Relaxed structures from a DFT study of an O vacancy near the interface of amorphous HfO2 on amorphous InGaZnO4

They can include metastable forms and reference structures, such as a clean host or a free molecule. Learned potentials proposed many of the starting structures, and made any amorphous part.

A reaction's end (Ga20H2Hf40In20O159Zn20), relaxed in r2SCAN under constraints:
261
Lattice="11 0 0 0 11 0 0 0 26.3517" pbc="T T T"
O 7.904 0.988 0.046
O 5.961 8.393 0.042
In 1.66 9.293 0.208
O 5.189 0.066 0.45
O 4.214 5.734 0.401
Ga 0.882 4.284 0.728
O 3.362 8.266 0.686
O 10.31 5.493 0.765
In 9.548 2.11 0.932
Zn 5.24 2.022 1.013
O 0.163 7.91 1.082
Zn 6.952 7.41 1.463
O 7.568 9.733 1.533
O 7.155 5.351 1.618
In 4.823 9.546 1.827
O 0.721 10.267 1.818
In 9.661 9.531 1.857
In 1.869 1.011 1.96
O 0.704 2.792 1.975
O 1.78 5.34 1.996
Zn 7.267 0.565 2.112
O 3.65 2.125 2.2
Ga 8.966 5.471 2.184
In 3.588 6.575 2.244
O 8.751 7.417 2.246
O 6.633 2.392 2.36
Ga 0.62 6.769 2.474
O 9.262 0.759 2.611
O 9.203 3.617 2.625
O 5.345 7.706 2.724
O 3.176 10.416 2.844
Zn 2.961 3.729 2.948
Zn 6.182 4.194 2.906
O 1.945 7.814 3.133
O 4.488 4.887 3.443
O 5.816 10.832 3.393
O 10.408 5.904 3.588
Ga 1.57 9.598 3.59
Zn 4.208 0.901 3.739
In 0.076 3.829 3.795
Zn 8.119 2.468 3.898
O 10.313 9.259 3.913
O 1.171 0.604 4.082
O 7.604 5.973 4.465
In 9.073 7.577 4.49
In 10.145 0.346 4.611
O 1.964 3.994 4.59
In 5.739 7.194 4.721
Ga 6.794 10.374 4.86
O 6.709 3.286 5.026
O 3.616 6.818 4.951
O 7.256 8.646 4.974
O 8.12 0.699 5.207
O 10.136 2.639 5.2
O 3.675 1.728 5.381
O 2.005 9.442 5.447
In 3.625 4.801 5.577
Ga 7.214 4.838 5.863
In 1.948 0.658 6.102
Zn 5.356 2.188 6.066
Ga 2.937 8.015 6.134
O 5.932 0.106 6.331
O 5.597 5.635 6.32
O 9.873 7.539 6.451
O 10.912 10.775 6.534
O 4.688 8.512 6.692
Zn 0.321 8.837 6.777
Ga 10.557 3.097 6.951
Ga 7.691 1.006 7.078
O 0.013 4.81 7.432
O 8.285 4.934 7.36
O 1.756 7.49 7.439
Ga 4.808 10.175 7.469
O 3.198 4.501 7.608
Ga 9.698 6.146 7.595
O 0.912 1.962 7.659
O 6.384 2.252 7.713
Zn 5.521 7.029 7.702
O 3.085 10.812 7.728
O 9.118 2.214 7.79
Zn 1.675 5.651 8.08
O 8.429 10.643 8.08
In 10.332 0.476 8.512
O 7.175 7.328 8.656
In 7.67 3.539 8.878
O 0.516 9.625 8.942
O 5.675 10.417 9.055
Zn 1.958 2.387 9.187
Ga 4.168 4.575 9.239
O 4.431 6.507 9.222
In 7.539 9.238 9.291
Ga 2.305 10.094 9.252
Zn 5.487 1.427 9.429
O 10.195 6.708 9.357
O 3.858 2.703 9.597
O 6.004 4.535 9.977
O 3.535 8.944 9.956
Ga 10.848 8.343 10.127
O 2.346 5.446 10.161
O 7.128 2.055 10.326
O 2.114 0.546 10.372
O 8.901 4.021 10.53
In 6.281 6.623 10.484
Ga 3.083 7.193 10.51
O 9.998 1.011 10.589
O 9.23 9.062 10.691
Ga 9.508 5.73 10.79
O 1.079 2.916 10.895
Ga 4.862 9.852 11.018
O 6.404 8.753 11.106
O 1.319 7.897 11.19
O 5.141 0.651 11.311
In 8.053 0.529 11.373
Zn 0.622 0.416 11.591
In 3.47 1.798 11.569
O 8.073 6.452 11.649
Ga 1.643 4.488 11.655
Zn 6.983 3.352 11.797
In 10.105 2.866 11.869
O 10.85 5.192 11.932
O 4.467 6.728 11.86
O 3.382 3.841 12.192
In 8.494 8.507 12.63
O 4.08 9.394 12.658
O 0.185 9.951 12.706
Ga 4.457 5.156 12.765
O 8.23 2.141 12.901
Ga 0.958 8.339 13.06
O 6.119 4.41 13.182
Zn 5.383 8.161 13.248
O 7.956 10.525 13.168
O 0.096 1.638 13.299
O 2.882 1.077 13.42
O 10.246 7.508 13.453
O 1.208 4.087 13.642
Zn 7.559 5.808 13.687
O 1.756 6.723 13.696
O 7.072 7.626 13.824
Hf 10.916 5.666 14.039
O 9.118 4.693 14.14
Zn 3.371 10.326 14.151
Zn 10.704 10.928 14.248
Hf 1.708 2.319 14.437
O 4.179 5.548 14.566
Hf 7.89 0.977 14.719
O 1.844 9.032 14.794
O 4.59 8.188 15.118
O 6.301 2.325 15.233
Hf 2.941 7.079 15.282
Hf 5.396 4.151 15.368
O 9.215 10.492 15.427
O 3.669 2.783 15.629
O 0.941 0.603 15.71
O 7.005 5.283 15.846
O 9.136 2.245 15.859
O 6.588 10.88 15.926
O 4.018 10.696 15.997
O 10.436 5.775 16.072
O 1.105 3.077 16.197
Hf 8.918 4.304 16.186
O 2.137 5.533 16.357
Hf 5.552 9.158 16.544
Hf 5.066 1.289 16.567
O 7.312 8.193 16.607
Hf 1.23 9.771 16.703
O 10.738 8.305 16.979
Hf 8.915 9.293 16.99
O 2.315 7.951 17.116
Hf 10.834 1.815 17.271
Hf 2.605 3.606 17.406
O 4.955 4.239 17.352
O 10.248 3.765 17.649
Hf 0.744 6.513 17.557
O 4.909 7.5 17.754
O 10.574 10.753 17.755
O 7.847 4.497 18.01
Hf 6.547 6.235 17.95
O 6.328 1.542 18.187
O 3.872 2.094 18.204
O 2.346 10.288 18.243
O 1.467 2.067 18.499
O 5.072 9.96 18.471
O 8.046 10.273 18.493
O 1.986 5.024 18.801
O 7.902 7.23 18.945
Hf 3.473 8.471 18.992
O 9.684 1.82 19.122
O 10.492 5.98 19.12
Hf 5.588 3.278 19.193
Hf 9.218 3.806 19.375
Hf 2.804 0.827 19.562
O 5.689 5.408 19.554
O 1.596 7.689 19.571
Hf 6.335 0.009 19.687
Hf 9.666 10.893 19.674
O 10.096 8.884 19.901
O 7.381 3.059 20.235
O 4.869 1.262 20.397
Hf 9.155 7.093 20.443
O 0.622 0.138 20.526
Hf 0.999 5.461 20.486
O 3.016 9.9 20.566
O 0.047 3.679 20.74
O 4.374 3.72 20.748
O 4.188 7.583 20.651
O 8.049 0.15 20.879
O 8.792 5.125 20.859
Hf 0.896 9.054 20.989
O 2.443 1.959 21.288
O 6.006 9.76 21.403
H 9.536 1.297 21.52
Hf 4.505 5.684 21.467
O 0.057 6.988 21.644
Hf 0.592 2.007 21.833
O 2.372 5.779 21.896
H 9.97 0.876 21.979
O 8.033 7.771 21.957
Hf 7.548 3.966 22.069
O 6.319 5.503 22.193
Hf 4.275 2.295 22.342
Hf 4.168 9.191 22.297
O 10.069 9.642 22.442
Hf 7.874 9.739 22.419
O 2.088 8.588 22.553
O 4.127 0.194 22.822
O 6.256 2.55 22.928
O 8.872 2.749 23.148
O 4.095 4.251 23.153
O 4.994 7.476 23.19
O 0.763 0.665 23.423
O 8.444 5.266 23.425
Hf 1.41 6.898 23.409
O 0.581 3.231 23.458
Hf 7.081 6.803 23.682
O 8.554 0.122 23.944
O 7.192 8.85 24.091
O 3.34 2.071 24.284
Hf 9.847 4.138 24.325
Hf 10.414 10.347 24.36
O 6.145 0.301 24.545
Hf 7.438 1.876 24.536
O 10.884 5.97 24.453
O 3.807 9.282 24.546
O 2.829 6.297 24.619
O 0.556 8.548 24.815
Hf 4.148 0.21 24.903
O 5.764 5.77 24.893
Hf 1.301 1.952 25.026
Hf 4.01 4.313 25.156
Hf 4.42 7.393 25.37
O 8.199 6.72 25.508
O 8.32 3.481 25.592
O 10.81 0.72 25.835
O 5.564 3.085 25.764
Hf 7.245 9.997 25.833
O 10.815 3.206 25.911
Hf 10.044 7.21 25.862
O 9.299 9.286 25.89
O 2.273 3.632 26.005
O 2.393 0.382 26.123
Zn 6.905 4.743 26.157

A reaction's end (Ga20H2Hf40In20O159Zn20), relaxed in r2SCAN:
261
Lattice="11 0 0 0 11 0 0 0 26.3517" pbc="T T T"
O 5.955 8.36 0.035
O 7.831 0.987 0.06
In 1.649 9.281 0.19
O 5.133 0.04 0.437
O 4.2 5.709 0.394
Ga 0.866 4.275 0.736
O 3.349 8.25 0.69
O 10.281 5.481 0.751
In 9.511 2.093 0.931
Zn 5.212 1.983 1.026
O 0.189 7.882 1.065
Zn 6.951 7.475 1.538
O 7.546 9.716 1.524
O 7.156 5.383 1.642
In 4.787 9.541 1.83
O 0.708 10.25 1.804
In 9.652 9.539 1.861
In 1.847 0.999 1.97
O 0.696 2.785 1.977
O 1.771 5.332 1.993
Zn 7.249 0.55 2.118
O 3.63 2.115 2.197
Ga 8.966 5.474 2.21
O 8.78 7.434 2.226
O 6.621 2.389 2.337
In 3.589 6.556 2.251
Ga 0.628 6.765 2.479
O 9.25 0.736 2.6
O 9.193 3.608 2.628
O 5.33 7.715 2.741
Zn 6.173 4.187 2.888
O 3.156 10.411 2.852
Zn 2.955 3.716 2.963
O 1.949 7.804 3.143
O 4.482 4.878 3.429
O 5.802 10.831 3.389
O 10.407 5.899 3.583
Ga 1.552 9.584 3.603
Zn 4.192 0.893 3.747
In 0.077 3.82 3.8
Zn 8.108 2.466 3.897
O 10.335 9.257 3.912
O 1.168 0.593 4.083
O 7.627 5.987 4.457
In 9.095 7.585 4.507
In 10.148 0.347 4.623
O 1.964 3.999 4.599
In 5.746 7.204 4.741
O 7.274 8.656 4.95
Ga 6.794 10.381 4.854
O 6.706 3.299 5.008
O 3.624 6.802 4.956
O 8.123 0.708 5.195
O 10.154 2.627 5.208
O 3.677 1.73 5.385
O 2.016 9.43 5.454
In 3.64 4.787 5.588
Ga 7.237 4.841 5.851
In 1.961 0.642 6.11
Zn 5.363 2.188 6.07
Ga 2.954 8.003 6.141
O 5.939 0.11 6.324
O 5.622 5.638 6.315
O 9.902 7.535 6.457
O 10.925 10.765 6.536
O 4.718 8.5 6.679
Zn 0.349 8.831 6.8
Ga 10.593 3.089 6.957
Ga 7.715 1.003 7.076
O 8.315 4.93 7.344
O 0.046 4.802 7.435
O 1.786 7.479 7.454
Ga 4.835 10.162 7.467
O 3.23 4.481 7.62
Ga 9.731 6.137 7.598
O 0.945 1.946 7.662
O 6.417 2.254 7.698
Zn 5.554 7.022 7.709
O 3.11 10.79 7.725
O 9.149 2.204 7.786
Zn 1.708 5.637 8.104
O 8.455 10.63 8.063
In 10.353 0.468 8.516
O 7.207 7.328 8.659
In 7.702 3.535 8.868
O 0.558 9.627 8.944
O 5.714 10.411 9.041
Zn 2.022 2.36 9.177
O 4.474 6.491 9.223
Ga 4.209 4.555 9.252
In 7.575 9.238 9.296
Ga 2.35 10.079 9.263
Zn 5.55 1.402 9.428
O 10.237 6.714 9.351
O 3.925 2.669 9.584
O 6.05 4.527 9.98
O 3.593 8.934 9.954
Ga 10.891 8.345 10.133
O 2.389 5.437 10.151
O 7.187 2.036 10.316
O 2.187 0.531 10.385
O 8.945 4.032 10.491
In 6.322 6.622 10.492
Ga 3.127 7.183 10.511
O 10.031 0.991 10.581
O 9.272 9.065 10.688
Ga 9.555 5.732 10.786
O 1.119 2.908 10.851
Ga 4.898 9.832 11.047
O 6.457 8.767 11.114
O 1.374 7.899 11.173
O 5.237 0.621 11.333
In 8.094 0.527 11.424
Zn 0.671 0.412 11.577
In 3.563 1.774 11.574
Ga 1.702 4.459 11.639
O 8.119 6.46 11.637
In 10.144 2.869 11.821
Zn 7.019 3.359 11.785
O 10.897 5.163 11.906
O 4.517 6.726 11.854
O 3.472 3.833 12.118
In 8.562 8.489 12.638
O 4.099 9.377 12.677
O 0.272 9.946 12.705
Ga 4.505 5.149 12.759
O 8.267 2.166 12.874
Ga 1.038 8.329 13.063
O 0.138 1.625 13.231
O 6.178 4.439 13.17
O 8.187 10.525 13.245
Zn 5.407 8.152 13.281
O 2.986 1.065 13.428
O 10.328 7.492 13.404
O 1.3 4.07 13.584
Zn 7.6 5.824 13.682
O 1.846 6.697 13.654
O 7.113 7.646 13.821
Hf 0.001 5.655 14.009
O 9.18 4.773 14.13
Zn 3.372 10.291 14.19
Zn 10.611 10.896 14.185
Hf 1.713 2.268 14.372
O 4.216 5.544 14.551
Hf 7.89 1.036 14.751
O 1.881 8.951 14.807
O 6.191 2.343 15.176
O 4.643 8.18 15.156
Hf 2.984 7.058 15.287
Hf 5.441 4.187 15.394
O 9.411 0.09 15.649
O 1.015 0.494 15.659
O 3.593 2.84 15.707
O 8.942 2.5 15.843
O 7.042 5.347 15.841
O 6.538 10.931 15.848
O 10.547 5.828 16.041
O 4.003 10.686 16.028
O 0.906 2.957 16.051
Hf 8.993 4.465 16.213
O 2.149 5.468 16.336
Hf 5.003 1.314 16.528
Hf 5.644 9.195 16.54
O 7.41 8.274 16.65
Hf 1.195 9.744 16.716
Hf 10.541 1.608 16.999
O 10.794 8.227 17.038
O 2.368 7.902 17.125
Hf 2.332 3.472 17.353
O 5.201 4.283 17.381
O 10.332 3.746 17.64
Hf 0.821 6.483 17.566
O 4.966 7.486 17.757
Hf 8.948 8.851 17.751
O 10.605 10.64 17.878
O 7.998 4.656 18.043
Hf 6.529 6.175 17.957
O 6.214 1.527 18.166
O 3.766 2.18 18.221
O 2.372 10.227 18.229
O 1.316 1.912 18.363
O 5.102 9.918 18.488
O 7.995 10.327 18.637
O 9.417 1.756 18.799
O 1.991 4.96 18.8
O 8.063 7.307 18.871
Hf 3.509 8.475 18.948
O 10.523 5.982 19.14
Hf 5.496 3.25 19.189
Hf 9.279 3.738 19.324
Hf 2.69 0.828 19.484
O 5.731 5.426 19.598
O 1.598 7.67 19.554
Hf 6.305 0.034 19.716
Hf 9.659 0.075 19.805
O 9.992 8.894 19.828
O 7.328 3.05 20.169
O 4.838 1.31 20.4
O 0.653 0.116 20.519
Hf 1.01 5.412 20.46
Hf 9.195 7.024 20.541
O 2.996 9.886 20.548
O 4.164 7.578 20.648
O 0.058 3.65 20.696
O 4.324 3.766 20.764
O 8.765 5.081 20.83
Hf 0.899 9.036 20.912
O 7.979 0.211 20.98
O 2.41 1.972 21.211
H 9.802 1.5 21.269
O 5.968 9.739 21.407
Hf 4.447 5.708 21.48
O 0.024 6.988 21.63
Hf 0.566 1.95 21.828
O 2.333 5.79 21.914
Hf 7.427 3.967 21.972
O 7.994 7.74 21.956
O 6.276 5.515 22.178
Hf 4.199 2.287 22.302
Hf 4.134 9.191 22.263
O 10.01 9.642 22.403
Hf 7.849 9.752 22.421
O 2.034 8.596 22.518
H 9.023 1.886 22.602
O 4.08 0.182 22.805
O 6.188 2.551 22.897
O 8.752 2.648 23.157
O 4.05 4.252 23.172
O 4.959 7.46 23.194
O 0.731 0.647 23.435
O 8.386 5.159 23.382
Hf 1.386 6.919 23.409
O 0.435 3.205 23.456
Hf 7.048 6.788 23.652
O 8.491 0.098 23.974
O 7.169 8.813 24.091
O 3.244 2.044 24.237
Hf 10.357 10.348 24.33
Hf 9.839 4.175 24.354
O 10.847 5.966 24.444
O 6.078 0.258 24.539
O 3.744 9.264 24.548
O 2.788 6.31 24.629
Hf 7.196 1.936 24.651
O 0.514 8.536 24.802
Hf 4.078 0.196 24.883
O 5.742 5.735 24.882
Hf 1.245 1.938 25.031
Hf 4.002 4.292 25.158
Hf 4.398 7.383 25.372
O 8.2 6.64 25.46
O 8.265 3.506 25.572
O 5.516 2.934 25.677
O 10.744 0.711 25.827
Hf 7.216 9.977 25.817
O 10.769 3.203 25.929
Hf 10.03 7.221 25.875
O 9.267 9.253 25.89
O 2.236 3.631 25.978
O 2.342 0.386 26.121
Zn 7.046 4.948 26.13

A reaction's end (Ga20H2Hf40In20O159Zn20), relaxed in r2SCAN:
261
Lattice="11 0 0 0 11 0 0 0 26.3517" pbc="T T T"
O 7.813 0.997 0.07
O 5.966 8.385 0.105
In 1.66 9.304 0.183
O 4.275 5.716 0.437
O 5.15 0.068 0.455
Ga 0.87 4.295 0.742
O 3.359 8.264 0.689
O 10.334 5.542 0.846
In 9.458 2.122 0.887
Zn 5.222 1.999 1.005
O 0.173 7.938 1.09
O 7.593 9.724 1.535
Zn 6.969 7.511 1.575
O 7.157 5.416 1.698
In 4.801 9.542 1.807
In 9.678 9.551 1.842
O 0.733 10.275 1.837
In 1.883 1.017 1.926
O 0.807 2.843 2.044
O 1.805 5.358 2.001
Zn 7.238 0.551 2.076
O 3.661 2.129 2.217
Ga 8.975 5.485 2.237
In 3.6 6.587 2.24
O 8.778 7.432 2.302
O 6.614 2.396 2.372
Ga 0.622 6.767 2.456
O 9.24 0.814 2.626
O 9.215 3.632 2.65
Zn 6.142 4.191 2.843
O 5.339 7.728 2.781
Zn 2.909 3.737 2.92
O 3.189 10.426 2.855
O 1.945 7.806 3.153
O 5.832 10.832 3.402
O 4.481 4.851 3.463
O 10.44 5.914 3.628
Ga 1.589 9.597 3.578
Zn 4.229 0.918 3.732
In 0.09 3.842 3.81
Zn 8.108 2.451 3.854
O 10.323 9.285 3.917
O 1.211 0.601 4.097
O 7.668 5.969 4.538
In 9.119 7.591 4.511
In 10.181 0.37 4.592
O 1.98 3.991 4.623
In 5.792 7.167 4.745
Ga 6.828 10.365 4.847
O 3.672 6.804 4.944
O 7.29 8.639 4.989
O 6.767 3.24 5.08
O 8.162 0.668 5.223
O 10.192 2.624 5.21
O 3.738 1.716 5.412
O 2.049 9.418 5.443
In 3.652 4.789 5.561
Ga 7.266 4.797 5.902
In 2.013 0.609 6.091
Zn 5.425 2.142 6.105
Ga 2.996 7.997 6.122
O 5.976 0.077 6.338
O 5.641 5.598 6.324
O 9.927 7.507 6.463
O 10.953 10.745 6.502
O 4.755 8.458 6.709
Zn 0.387 8.799 6.765
Ga 10.642 3.049 6.949
Ga 7.751 0.961 7.085
O 0.083 4.762 7.435
O 8.345 4.882 7.404
O 1.829 7.428 7.409
Ga 4.876 10.125 7.478
O 1.003 1.914 7.617
O 3.293 4.476 7.589
Ga 9.768 6.093 7.582
O 6.482 2.216 7.744
Zn 5.573 6.966 7.727
O 3.142 10.717 7.706
O 9.202 2.155 7.774
Zn 1.757 5.603 8.092
O 8.475 10.581 8.07
In 10.405 0.395 8.463
O 7.22 7.276 8.681
O 0.59 9.536 8.838
In 7.828 3.44 8.95
O 5.759 10.386 9.045
Zn 2.063 2.266 9.145
Ga 2.376 9.977 9.245
Ga 4.245 4.503 9.258
O 4.548 6.407 9.26
O 10.277 6.684 9.321
In 7.586 9.191 9.281
Zn 5.561 1.372 9.452
O 3.969 2.645 9.526
O 3.661 8.876 9.942
O 6.139 4.447 10.011
O 2.403 5.41 10.099
Ga 10.908 8.331 10.08
O 2.172 0.44 10.294
O 10.105 0.92 10.445
O 7.232 1.929 10.351
In 6.375 6.572 10.542
Ga 3.175 7.134 10.52
O 9.093 3.947 10.565
O 9.295 9.043 10.644
Ga 9.672 5.678 10.762
O 1.374 2.745 10.926
O 1.413 7.923 11.08
O 6.507 8.775 11.1
Ga 4.926 9.829 11.06
O 5.099 0.648 11.293
In 8.355 0.607 11.462
In 3.425 1.803 11.548
Zn 0.672 0.58 11.563
Ga 1.75 4.399 11.608
O 8.227 6.417 11.599
Zn 6.797 3.272 11.751
O 0.035 5.205 11.901
O 4.572 6.732 11.861
O 3.568 3.898 12.048
In 9.947 3.209 12.414
In 8.642 8.451 12.612
O 0.315 9.972 12.632
O 4.193 9.375 12.711
Ga 4.498 5.198 12.845
O 8.056 2.17 12.967
Ga 1.088 8.346 12.973
O 6.213 4.499 13.13
O 10.927 1.587 13.21
O 8.235 10.506 13.181
O 2.804 0.998 13.357
O 10.431 7.47 13.367
Zn 5.503 8.179 13.351
O 1.315 3.956 13.533
O 2.018 6.722 13.47
Zn 7.795 5.755 13.624
O 7.202 7.568 13.759
O 9.433 4.58 13.981
Hf 0.261 5.693 14.109
Zn 10.454 10.794 14.099
Zn 3.373 10.293 14.169
Hf 1.585 2.165 14.428
O 4.24 5.512 14.658
Hf 7.691 1.025 14.785
O 1.889 8.895 14.774
O 5.875 2.343 15.131
O 4.689 8.195 15.191
Hf 2.99 7.115 15.261
Hf 5.668 4.29 15.393
O 9.25 0.027 15.586
O 0.878 0.388 15.607
O 7.335 5.266 15.622
O 3.085 2.699 15.796
O 6.31 10.961 15.768
O 0.35 2.888 15.868
O 1.675 5.578 15.853
O 10.243 6.053 15.889
O 8.664 2.415 15.979
O 3.768 10.672 16.064
Hf 9.147 4.385 16.198
Hf 4.666 1.373 16.527
O 7.458 8.444 16.594
Hf 5.661 9.205 16.624
Hf 1.256 9.704 16.72
Hf 10.322 1.368 16.889
O 10.79 8.265 17.045
O 2.37 7.809 17.127
O 5.395 4.34 17.345
Hf 1.829 3.411 17.383
Hf 0.598 6.422 17.423
O 10.746 4.215 17.68
O 5.05 7.459 17.797
Hf 8.941 8.934 17.796
O 10.509 10.576 17.85
O 8.187 4.698 17.956
O 5.903 1.518 18.106
O 1.102 1.775 18.221
Hf 6.563 6.128 18.152
O 3.492 2.345 18.276
O 2.34 10.208 18.272
O 2.035 5.163 18.551
O 5.099 9.894 18.55
O 7.947 10.475 18.591
O 9.502 1.929 18.76
O 8.04 7.392 18.895
Hf 3.515 8.475 18.986
Hf 5.249 3.272 19.218
O 10.521 6.126 19.213
Hf 9.549 3.964 19.367
Hf 2.545 0.832 19.597
O 1.614 7.747 19.646
Hf 6.236 0.162 19.732
O 5.672 5.417 19.683
Hf 9.605 0.181 19.81
O 9.926 8.978 19.868
O 6.954 2.892 20.182
O 0.625 0.126 20.428
O 4.614 1.316 20.386
Hf 1.234 5.711 20.364
O 0.352 3.901 20.567
O 8.524 5.179 20.602
Hf 9.193 7.075 20.593
O 2.976 9.915 20.579
O 4.175 7.592 20.66
O 4.098 3.84 20.792
O 7.928 0.213 20.973
Hf 0.843 9.121 20.98
H 9.326 2.988 21.086
O 2.223 1.966 21.311
O 5.912 9.825 21.438
H 9.831 1.15 21.473
Hf 4.519 5.73 21.599
O 0.03 7.034 21.664
Hf 0.308 2.191 21.839
Hf 7.592 3.741 21.9
O 7.896 7.793 21.916
O 2.386 5.898 21.974
O 6.337 5.313 22.24
Hf 4.091 2.335 22.307
Hf 4.111 9.208 22.268
O 9.997 9.609 22.441
Hf 7.785 9.777 22.443
O 2.009 8.66 22.568
O 4.005 0.208 22.823
O 6.13 2.518 22.893
O 4.952 7.393 23.134
O 4.026 4.283 23.22
O 8.585 5.282 23.163
O 0.636 0.755 23.422
O 8.707 2.702 23.359
Hf 1.394 6.946 23.448
O 0.387 3.322 23.502
Hf 7.113 6.697 23.583
O 8.451 0.027 24.04
O 7.126 8.747 24.112
O 3.226 2.08 24.276
Hf 10.356 10.389 24.311
Hf 9.701 4.213 24.397
O 6.077 0.263 24.527
O 10.901 5.993 24.509
O 3.829 9.268 24.537
Hf 7.218 1.969 24.601
O 2.806 6.365 24.704
O 0.528 8.587 24.831
Hf 4.088 0.228 24.864
O 5.766 5.777 24.888
Hf 1.201 1.978 25
Hf 3.988 4.311 25.19
Hf 4.456 7.401 25.34
O 8.272 6.517 25.418
O 5.512 2.993 25.709
O 8.22 3.544 25.713
Hf 7.231 9.983 25.788
O 10.747 0.727 25.867
Hf 10.051 7.233 25.869
O 9.261 9.236 25.897
O 10.761 3.232 25.981
O 2.235 3.652 26.004
O 2.344 0.387 26.122
Zn 6.952 4.951 26.194
